Relaxed structures: Fd-3m NdMg2(110) on R-3 BaSnF6(01-12)

2 cells of NdMg2(110) on 3 of BaSnF6(01-12), with [001] along [2-201]; the film is strained by +3.6% and −2.3% in the plane and −0.1% along its normal. The learned potential PET-MAD placed the film on the substrate, for up to three pairs of terminations. DFT then relaxed up to 6 Å on each side of the interface, with the rest of the substrate held and the rest of the film rigid, and the same atoms of each slab alone.

The interface (18 Ba, 108 F, 32 Mg, 16 Nd and 18 Sn atoms), relaxed in r2SCAN+rVV10:
192
Lattice="4.8797 7.32 0 -9.7594 7.32 0 0 0 46.08" pbc="T T F"
F -6.445 6.936 7.102
F -1.565 6.936 7.102
F 3.314 6.936 7.102
F 0.232 1.645 8.095
F -4.647 8.965 8.095
F 0.232 8.965 8.095
F -4.201 5.899 8.366
F 0.679 5.899 8.366
F -4.201 13.219 8.366
Sn -5.532 7.311 8.747
Sn -0.653 7.311 8.747
Sn 4.227 7.311 8.747
Ba -3.043 3.636 9.047
Ba 1.837 3.636 9.047
Ba -3.043 10.956 9.047
F -7.046 8.46 9.415
F -2.166 8.46 9.415
F 2.714 8.46 9.415
F -6.557 5.864 9.73
F -1.677 5.864 9.73
F 3.203 5.864 9.73
F -0.685 3.308 10.301
F -5.565 10.628 10.301
F -0.685 10.628 10.301
F 0.084 0.346 10.574
F -4.796 7.666 10.574
F 0.084 7.666 10.574
F -3.935 5.145 11.268
F 0.944 5.145 11.268
F -3.935 12.465 11.268
F -3.341 2.564 11.599
F 1.539 2.564 11.599
F -3.341 9.884 11.599
Ba -7.311 7.314 12.018
Ba -2.431 7.314 12.018
Ba 2.449 7.314 12.018
Sn -0.016 3.664 12.138
Sn -4.896 10.984 12.138
Sn -0.016 10.984 12.138
F -1.595 4.735 12.62
F -6.475 12.055 12.62
F -1.595 12.055 12.62
F -0.954 2.158 12.989
F -5.834 9.478 12.989
F -0.954 9.478 12.989
F -4.951 6.905 13.472
F -0.071 6.905 13.472
F -4.951 14.225 13.472
F -4.203 4.075 13.93
F 0.676 4.075 13.93
F -4.203 11.395 13.93
F -8.2 8.822 14.413
F -3.32 8.822 14.413
F 1.56 8.822 14.413
F -7.577 6.233 14.773
F -2.698 6.233 14.773
F 2.182 6.233 14.773
Ba -1.832 3.66 15.286
Sn -9.151 7.32 15.286
Sn -4.272 7.32 15.286
Sn 0.608 7.32 15.286
Ba -6.712 10.98 15.286
Ba -1.832 10.98 15.286
F -0.966 1.087 15.799
F -5.846 8.407 15.799
F -0.966 8.407 15.799
F -5.223 5.818 16.158
F -0.343 5.818 16.158
F -5.223 13.138 16.158
F 0.54 3.245 16.641
F -4.34 10.565 16.641
F 0.54 10.565 16.641
F -8.472 7.735 17.099
F -3.593 7.735 17.099
F 1.287 7.735 17.099
F -2.71 5.162 17.582
F 2.17 5.162 17.582
F -2.71 12.482 17.582
F -2.087 2.573 17.942
F -6.967 9.893 17.942
F -2.087 9.893 17.942
Sn -3.661 3.66 18.455
Sn 1.219 3.66 18.455
Ba -6.101 7.32 18.455
Ba -1.221 7.32 18.455
Ba 3.659 7.32 18.455
Sn -3.661 10.98 18.455
F -5.235 4.747 18.968
F -0.356 4.747 18.968
F -5.235 12.067 18.968
F 0.267 2.158 19.328
F -4.613 9.478 19.328
F 0.267 9.478 19.328
F -8.609 6.905 19.811
F -3.729 6.905 19.811
F 1.15 6.905 19.811
F -2.982 4.075 20.269
F 1.898 4.075 20.269
F -2.982 11.395 20.269
F -2.084 8.793 20.715
F 2.731 8.823 20.801
F -7.004 8.904 20.79
F -6.321 6.319 21.1
F 3.437 6.284 21.093
F -1.483 6.22 21.182
Sn -3.054 7.338 21.598
Sn 1.817 7.27 21.606
Sn -7.912 7.37 21.599
Ba -0.632 11.012 21.603
Ba -0.742 3.636 21.748
Ba -5.431 11.036 21.831
F 0.247 1.104 22.091
F 0.21 8.322 22.096
F -4.647 8.376 22.096
F 0.895 5.74 22.472
F -3.924 5.808 22.511
F -3.845 13.175 22.544
F -2.855 10.533 22.796
F -3.143 3.216 22.987
F -2.419 7.714 23.439
F 2.381 7.767 23.437
F -7.28 7.93 23.411
F -6.206 12.51 23.688
F -6.153 5.169 23.893
F -1.489 4.965 24.201
F -0.794 9.921 24.405
F -4.684 9.982 24.403
F -0.051 2.54 24.465
Ba 4.609 7.181 24.628
Ba -0.099 7.303 24.604
Ba -5.038 7.487 24.679
Sn -3.359 4.12 24.783
Sn -2.673 10.887 24.785
F 1.819 9.445 25.547
Sn 1.287 3.604 25.717
F -2.738 8.794 25.914
F -8.103 7.374 26.546
F 2.402 7.041 26.639
F -5.061 12.687 26.69
F -5.874 6.119 26.881
F -0.211 8.227 27.059
F -2.037 3.719 27.318
F -3.31 6.655 27.331
Mg -7.708 8.847 27.82
Nd 1.841 8.924 27.845
Nd -3.04 12.67 27.751
Nd 2.758 5.071 27.897
F -1.441 10.919 27.943
Nd -2.199 8.694 28.144
Mg -0.22 3.466 28.294
Mg -5.071 6.937 28.432
Mg -2.691 5.17 28.481
Mg -5.279 9.67 29.641
Mg -0.22 0.636 29.731
Mg -5.221 4.093 29.734
Mg -0.29 6.018 29.88
Mg -5.149 12.429 31.049
Mg 2.175 6.93 31.132
Nd -7.028 6.943 31.22
Mg -0.311 8.745 31.211
Nd -2.155 3.2 31.332
Nd 1.494 3.319 31.323
Mg -2.792 10.554 31.278
Nd -3.386 6.892 31.376
Mg -5.22 9.664 32.737
Mg -0.323 0.484 32.751
Mg -5.25 4.138 32.8
Mg -0.26 6.034 32.831
Mg -0.318 3.234 34.288
Nd 2.769 5.05 34.335
Mg -2.76 5.06 34.291
Mg -5.197 6.894 34.288
Mg -7.64 8.72 34.291
Nd -2.111 8.71 34.335
Nd 1.468 8.738 34.332
Nd -3.412 12.398 34.332
Mg -0.302 0.484 35.832
Mg -5.182 4.144 35.832
Mg -0.338 5.978 35.834
Mg -5.218 9.638 35.834
Nd -2.064 3.205 37.343
Nd 1.419 3.253 37.339
Nd -6.943 6.865 37.343
Nd -3.461 6.913 37.339
Mg 2.118 6.894 37.396
Mg -0.327 8.72 37.441
Mg -2.762 10.554 37.396
Mg -5.207 12.379 37.441
Mg -0.191 0.59 38.847
Mg -5.07 4.25 38.847
Mg -0.45 5.863 38.851
Mg -5.33 9.523 38.851

The strained slab of Fd-3m NdMg2(110) alone (32 Mg and 16 Nd atoms), relaxed in r2SCAN+rVV10:
48
Lattice="4.8797 7.32 0 -9.7594 7.32 0 0 0 24" pbc="T T F"
Mg -0.281 3.55 6.787
Mg -2.721 5.38 6.772
Mg -5.161 7.21 6.787
Mg -7.601 9.04 6.772
Nd 2.773 5.285 6.916
Nd -2.105 8.946 6.915
Nd 1.542 9.133 6.914
Nd -3.336 12.794 6.914
Mg -0.319 0.756 8.104
Mg -5.198 4.416 8.105
Mg -0.244 6.345 8.105
Mg -5.122 10.005 8.104
Nd -2.055 3.534 9.684
Nd 1.496 3.57 9.683
Nd -6.935 7.193 9.684
Nd -3.385 7.229 9.684
Mg 2.159 7.211 9.726
Mg -2.72 10.871 9.726
Mg -0.281 9.041 9.755
Mg -5.16 12.701 9.755
Mg -0.274 0.81 11.213
Mg -5.153 4.47 11.214
Mg -0.287 6.294 11.215
Mg -5.167 9.954 11.215
Mg -0.277 3.553 12.73
Mg -2.719 5.378 12.732
Mg -5.157 7.213 12.73
Mg -7.599 9.038 12.732
Nd 2.809 5.369 12.776
Nd -2.07 9.028 12.776
Nd 1.509 9.057 12.774
Nd -3.371 12.717 12.774
Mg -0.261 0.803 14.273
Mg -5.141 4.463 14.273
Mg -0.297 6.297 14.276
Mg -5.177 9.957 14.276
Nd -2.023 3.523 15.785
Nd 1.459 3.572 15.781
Nd -6.903 7.183 15.785
Nd -3.421 7.232 15.781
Mg 2.159 7.213 15.837
Mg -2.721 10.873 15.837
Mg -0.286 9.038 15.883
Mg -5.166 12.698 15.883
Mg -0.15 0.909 17.289
Mg -5.03 4.569 17.289
Mg -0.41 6.182 17.293
Mg -5.289 9.842 17.293

The interface (18 Ba, 108 F, 32 Mg, 16 Nd and 18 Sn atoms), relaxed in r2SCAN+rVV10:
192
Lattice="4.8797 7.32 0 -9.7594 7.32 0 0 0 46.08" pbc="T T F"
F -6.445 6.936 6.935
F -1.565 6.936 6.935
F 3.314 6.936 6.935
F 0.232 1.645 7.928
F -4.647 8.965 7.928
F 0.232 8.965 7.928
F -4.201 5.899 8.199
F 0.679 5.899 8.199
F -4.201 13.219 8.199
Sn -5.532 7.311 8.58
Sn -0.653 7.311 8.58
Sn 4.227 7.311 8.58
Ba -3.043 3.636 8.879
Ba 1.837 3.636 8.879
Ba -3.043 10.956 8.879
F -7.046 8.46 9.247
F -2.166 8.46 9.247
F 2.714 8.46 9.247
F -6.557 5.864 9.563
F -1.677 5.864 9.563
F 3.203 5.864 9.563
F -0.685 3.308 10.134
F -5.565 10.628 10.134
F -0.685 10.628 10.134
F 0.084 0.346 10.407
F -4.796 7.666 10.407
F 0.084 7.666 10.407
F -3.935 5.145 11.101
F 0.944 5.145 11.101
F -3.935 12.465 11.101
F -3.341 2.564 11.432
F 1.539 2.564 11.432
F -3.341 9.884 11.432
Ba -7.311 7.314 11.851
Ba -2.431 7.314 11.851
Ba 2.449 7.314 11.851
Sn -0.016 3.664 11.971
Sn -4.896 10.984 11.971
Sn -0.016 10.984 11.971
F -1.595 4.735 12.453
F -6.475 12.055 12.453
F -1.595 12.055 12.453
F -0.954 2.158 12.822
F -5.834 9.478 12.822
F -0.954 9.478 12.822
F -4.951 6.905 13.305
F -0.071 6.905 13.305
F -4.951 14.225 13.305
F -4.203 4.075 13.763
F 0.676 4.075 13.763
F -4.203 11.395 13.763
F -8.2 8.822 14.246
F -3.32 8.822 14.246
F 1.56 8.822 14.246
F -7.577 6.233 14.605
F -2.698 6.233 14.605
F 2.182 6.233 14.605
Ba -1.832 3.66 15.118
Sn -9.151 7.32 15.118
Sn -4.272 7.32 15.118
Sn 0.608 7.32 15.118
Ba -6.712 10.98 15.118
Ba -1.832 10.98 15.118
F -0.966 1.087 15.632
F -5.846 8.407 15.632
F -0.966 8.407 15.632
F -5.223 5.818 15.991
F -0.343 5.818 15.991
F -5.223 13.138 15.991
F 0.54 3.245 16.474
F -4.34 10.565 16.474
F 0.54 10.565 16.474
F -8.472 7.735 16.932
F -3.593 7.735 16.932
F 1.287 7.735 16.932
F -2.71 5.162 17.415
F 2.17 5.162 17.415
F -2.71 12.482 17.415
F -2.087 2.573 17.774
F -6.967 9.893 17.774
F -2.087 9.893 17.774
Sn -3.661 3.66 18.288
Sn 1.219 3.66 18.288
Ba -6.101 7.32 18.288
Ba -1.221 7.32 18.288
Ba 3.659 7.32 18.288
Sn -3.661 10.98 18.288
F -5.235 4.747 18.801
F -0.356 4.747 18.801
F -5.235 12.067 18.801
F 0.267 2.158 19.16
F -4.613 9.478 19.16
F 0.267 9.478 19.16
F -8.609 6.905 19.643
F -3.729 6.905 19.643
F 1.15 6.905 19.643
F -2.982 4.075 20.101
F 1.898 4.075 20.101
F -2.982 11.395 20.101
F -1.986 8.799 20.459
F 2.785 8.797 20.562
F -6.917 8.744 20.686
F 3.417 6.226 20.945
F -1.546 6.24 21.132
F -6.413 6.213 21.244
Sn 1.848 7.314 21.44
Ba -0.592 10.901 21.422
Ba -0.619 3.722 21.461
Sn -8.03 7.321 21.494
Sn -3.155 7.462 21.49
Ba -5.58 10.997 21.544
F 0.185 1.123 21.981
F 0.273 8.368 21.989
F 0.919 5.796 22.3
F -4.118 13.159 22.388
F -2.919 10.624 22.562
F -2.882 3.033 22.75
F 1.913 3.277 22.958
F -4.316 5.265 23.213
F 2.528 7.554 23.286
F -7.445 7.783 23.346
F -4.935 9.386 23.533
F -1.29 4.947 23.847
F -0.883 9.894 24.115
Ba -0.165 7.307 24.442
F -6.194 12.121 24.425
Sn -3.032 3.989 24.549
F -2.709 7.962 24.452
Sn -3.035 10.101 24.529
Ba -4.995 14.397 24.716
Ba -5.319 7.142 24.758
Sn 2.059 3.529 25.082
F -1.722 2.058 25.245
F -7.526 5.78 25.23
F 0.964 5.58 25.967
F -5.925 9.783 26.09
F 3.094 7.034 26.808
F -5.343 5.346 26.938
F 0.7 8.352 26.902
F -4.164 7.85 27.023
Mg -2.183 1.658 27.068
F -4.431 12.235 27.092
Mg -2.462 12.71 27.101
F -3.118 3.403 27.371
F -2.248 10.71 27.398
Nd -4.48 9.982 27.889
F 2.867 4.71 28.228
Nd 1.011 6.263 28.22
Mg -4.664 6.502 28.466
Nd -0.257 10.165 28.533
Mg -2.112 4.555 28.714
Mg 0.183 2.595 28.807
Mg -7.304 8.109 28.755
Nd -5.239 13.815 28.787
Mg -2.163 7.365 29.985
Mg -7.103 11.031 30.051
Mg -2.194 1.765 30.19
Mg -7.033 5.59 30.206
Nd -5.271 8.444 31.487
Mg -2.218 10.118 31.499
Nd -4.055 4.647 31.598
Nd -0.399 4.661 31.606
Mg 0.202 8.281 31.553
Mg -4.667 11.929 31.627
Mg 2.639 6.425 31.678
Nd -8.942 8.222 31.888
Mg -2.238 1.892 33.135
Mg -7.118 5.552 33.135
Mg -2.233 7.382 33.133
Mg -7.113 11.042 33.133
Mg 0.191 2.793 34.673
Mg -2.237 4.623 34.667
Nd 0.859 6.443 34.694
Mg -4.689 6.453 34.673
Mg -7.117 8.283 34.667
Nd -4.021 10.103 34.694
Nd -0.42 10.17 34.766
Nd -5.3 13.83 34.766
Mg -2.273 7.327 36.183
Mg -7.152 10.987 36.183
Mg -2.217 1.891 36.314
Mg -7.097 5.551 36.314
Nd -4.033 4.578 37.642
Nd -8.913 8.238 37.642
Nd -0.495 4.646 37.712
Mg 2.595 6.354 37.728
Mg 0.177 8.23 37.743
Nd -5.375 8.306 37.712
Mg -2.285 10.014 37.728
Mg -4.703 11.889 37.743
Mg -2.384 7.2 39.173
Mg -7.264 10.86 39.173

The strained slab of Fd-3m NdMg2(110) alone (32 Mg and 16 Nd atoms), relaxed in r2SCAN+rVV10:
48
Lattice="4.8797 7.32 0 -9.7594 7.32 0 0 0 25.6" pbc="T T F"
Mg 2.523 9.022 6.84
Mg -2.357 12.682 6.84
Mg 0.222 2.763 8.23
Mg -2.241 4.545 8.219
Mg -4.658 6.422 8.23
Mg -7.12 8.206 8.219
Nd -0.427 10.158 8.354
Nd -5.307 13.818 8.354
Nd 0.825 6.377 8.458
Nd -4.054 10.037 8.458
Mg -2.232 7.34 9.692
Mg -7.111 11 9.692
Mg -2.237 1.811 9.802
Mg -7.116 5.471 9.802
Nd -4.009 4.531 11.224
Nd -0.452 4.633 11.248
Nd -8.889 8.191 11.224
Nd -5.332 8.293 11.248
Mg 2.651 6.416 11.322
Mg 0.187 8.255 11.293
Mg -2.229 10.076 11.322
Mg -4.693 11.914 11.293
Mg -2.241 1.856 12.788
Mg -7.121 5.516 12.788
Mg -2.236 7.346 12.786
Mg -7.116 11.006 12.786
Mg 0.188 2.757 14.327
Mg -2.24 4.587 14.321
Mg -4.692 6.417 14.327
Nd 0.856 6.407 14.348
Mg -7.12 8.247 14.321
Nd -4.024 10.067 14.348
Nd -0.423 10.135 14.419
Nd -5.303 13.795 14.419
Mg -2.276 7.292 15.837
Mg -7.155 10.952 15.837
Mg -2.22 1.855 15.968
Mg -7.1 5.515 15.968
Nd -4.036 4.543 17.296
Nd -8.916 8.203 17.296
Nd -0.498 4.611 17.365
Mg 2.592 6.319 17.382
Mg 0.174 8.194 17.396
Nd -5.378 8.271 17.365
Mg -2.288 9.979 17.382
Mg -4.706 11.854 17.396
Mg -2.387 7.165 18.827
Mg -7.267 10.825 18.827
